Relaxed structures from a DFT study of these cases:
- Ag in place of one W atom in the top plane of the W(110) surface
- Ag in place of one W atom 2.2 Å below the W(110) surface
- Ag in place of one W atom 4.4 Å below the W(110) surface

They can include metastable forms, forms that only their symmetry keeps from distorting, and reference structures, such as a clean host or a free molecule. Many lattices were held, and may come from another functional. Learned potentials proposed many of the starting structures, and made any amorphous part.

A slab (48 W atoms), relaxed in rev-vdW-DF2 with the first 16 atoms held:
48
Lattice="7.7703 0 0 -2.5901 7.3259 0 0 0 24.7" pbc="T T F"
W 0 0 5.5
W 2.59 0.916 5.5
W 5.18 1.831 5.5
W 0 2.747 5.5
W 2.59 3.663 5.5
W 5.18 4.579 5.5
W 0 5.494 5.5
W 2.59 6.41 5.5
W 3.885 0 7.743
W 6.475 0.916 7.743
W 1.295 1.831 7.743
W 3.885 2.747 7.743
W -1.295 3.663 7.743
W 1.295 4.579 7.743
W 3.885 5.494 7.743
W -1.295 6.41 7.743
W 0 0 9.989
W 2.59 0.916 9.989
W 5.18 1.831 9.989
W 0 2.747 9.989
W 2.59 3.663 9.989
W 5.18 4.579 9.989
W 0 5.494 9.989
W 2.59 6.41 9.989
W 3.885 0 12.229
W 6.475 0.916 12.229
W 1.295 1.831 12.229
W 3.885 2.747 12.229
W -1.295 3.663 12.229
W 1.295 4.579 12.229
W 3.885 5.494 12.229
W -1.295 6.41 12.229
W 0 0 14.481
W 2.59 0.916 14.481
W 5.18 1.831 14.481
W 0 2.747 14.481
W 2.59 3.663 14.481
W 5.18 4.579 14.481
W 0 5.494 14.481
W 2.59 6.41 14.481
W 3.886 0 16.646
W 6.476 0.915 16.646
W 1.296 1.831 16.646
W 3.886 2.747 16.646
W -1.295 3.662 16.646
W 1.296 4.578 16.646
W 3.886 5.494 16.646
W -1.295 6.41 16.646

A slab (1 Ag and 47 W atoms), relaxed in rev-vdW-DF2 with the first 16 atoms held:
48
Lattice="7.7703 0 0 -2.5901 7.3259 0 0 0 24.7" pbc="T T F"
W 0 0 5.5
W 2.59 0.916 5.5
W 5.18 1.831 5.5
W 0 2.747 5.5
W 2.59 3.663 5.5
W 5.18 4.579 5.5
W 0 5.494 5.5
W 2.59 6.41 5.5
W 3.885 0 7.743
W 6.475 0.916 7.743
W 1.295 1.831 7.743
W 3.885 2.747 7.743
W -1.295 3.663 7.743
W 1.295 4.579 7.743
W 3.885 5.494 7.743
W -1.295 6.41 7.743
W 0.001 -0.001 9.993
W 2.59 0.915 9.984
W 5.179 1.832 9.987
W 0 2.747 9.992
W 2.591 3.662 9.987
W 5.18 4.579 9.984
W -0.001 5.495 9.993
W 2.59 6.41 9.992
W 3.885 0.002 12.228
W 6.481 0.912 12.234
W 1.297 1.833 12.228
W 3.885 2.747 12.226
W 6.473 3.662 12.228
W 1.29 4.582 12.234
W 3.885 5.492 12.228
W -1.295 6.41 12.22
W 2.579 0.9 14.481
W 5.184 1.829 14.47
W 0 2.747 14.479
W 2.586 3.666 14.47
W 5.191 4.594 14.481
W -0.011 5.502 14.49
W 2.59 6.41 14.479
W -2.579 7.318 14.49
W 3.948 0.039 16.612
W 6.503 0.896 16.65
W 1.311 1.904 16.613
W 3.885 2.747 16.631
W 6.46 3.591 16.612
W 1.268 4.598 16.65
W 3.823 5.456 16.613
Ag -1.294 6.41 17.123

A slab (1 Ag and 47 W atoms), relaxed in rev-vdW-DF2 with the first 16 atoms held:
48
Lattice="7.7703 0 0 -2.5901 7.3259 0 0 0 24.7" pbc="T T F"
W 0 0 5.5
W 2.59 0.916 5.5
W 5.18 1.831 5.5
W 0 2.747 5.5
W 2.59 3.663 5.5
W 5.18 4.579 5.5
W 0 5.494 5.5
W 2.59 6.41 5.5
W 3.885 0 7.743
W 6.475 0.916 7.743
W 1.295 1.831 7.743
W 3.885 2.747 7.743
W -1.295 3.663 7.743
W 1.295 4.579 7.743
W 3.885 5.494 7.743
W -1.295 6.41 7.743
W 0.001 0.002 9.987
W 2.59 0.916 10.004
W 5.18 1.829 9.987
W 0.005 2.744 9.981
W 2.588 3.662 9.987
W 5.18 4.579 9.985
W 0.002 5.496 9.987
W 2.585 6.414 9.981
W 3.88 0.003 12.227
W 6.475 0.915 12.225
W 1.299 1.828 12.227
W 3.894 2.759 12.246
W -1.276 3.649 12.198
W 1.295 4.578 12.225
W 3.866 5.508 12.198
W -1.304 6.398 12.246
W 0.006 0.029 14.499
W 2.59 0.915 14.475
W 5.173 1.801 14.499
W -0.031 2.768 14.488
W 2.564 3.646 14.499
Ag 5.18 4.578 14.461
W 0.026 5.51 14.499
W 2.62 6.388 14.488
W 3.903 2.772 16.602
W -1.314 6.384 16.602
W 3.871 0.008 16.677
W 6.475 0.915 16.666
W 1.308 1.821 16.676
W -1.211 3.602 16.714
W 1.295 4.578 16.666
W 3.8 5.553 16.714

A slab (1 Ag and 47 W atoms), relaxed in rev-vdW-DF2 with the first 16 atoms held:
48
Lattice="7.7703 0 0 -2.5901 7.3259 0 0 0 24.7" pbc="T T F"
W 0 0 5.5
W 2.59 0.916 5.5
W 5.18 1.831 5.5
W 0 2.747 5.5
W 2.59 3.663 5.5
W 5.18 4.579 5.5
W 0 5.494 5.5
W 2.59 6.41 5.5
W 3.885 0 7.743
W 6.475 0.916 7.743
W 1.295 1.831 7.743
W 3.885 2.747 7.743
W -1.295 3.663 7.743
W 1.295 4.579 7.743
W 3.885 5.494 7.743
W -1.295 6.41 7.743
W 7.747 0.016 9.958
W 2.58 0.901 10.01
W 5.174 1.836 9.986
W 0 2.747 9.991
W 2.596 3.659 9.986
W 5.191 4.593 10.01
W 0.023 5.478 9.958
W 2.59 6.41 9.991
W 3.92 0.02 12.236
W 6.5 0.898 12.23
W 1.303 1.87 12.236
W 3.885 2.747 12.232
W 6.467 3.623 12.236
W 1.27 4.596 12.23
W 3.851 5.473 12.236
Ag -1.295 6.41 12.223
W 7.752 0.012 14.518
W 2.58 0.901 14.467
W 5.178 1.832 14.498
W 0 2.747 14.491
W 2.592 3.661 14.498
W 5.19 4.593 14.467
W 0.018 5.481 14.519
W 2.59 6.41 14.491
W 3.886 2.746 16.638
W 6.481 0.911 16.679
W 1.294 1.829 16.655
W -1.293 3.664 16.655
W 1.29 4.581 16.679
W 3.887 5.496 16.655
W -1.295 6.409 16.667
W 1.294 7.323 16.655
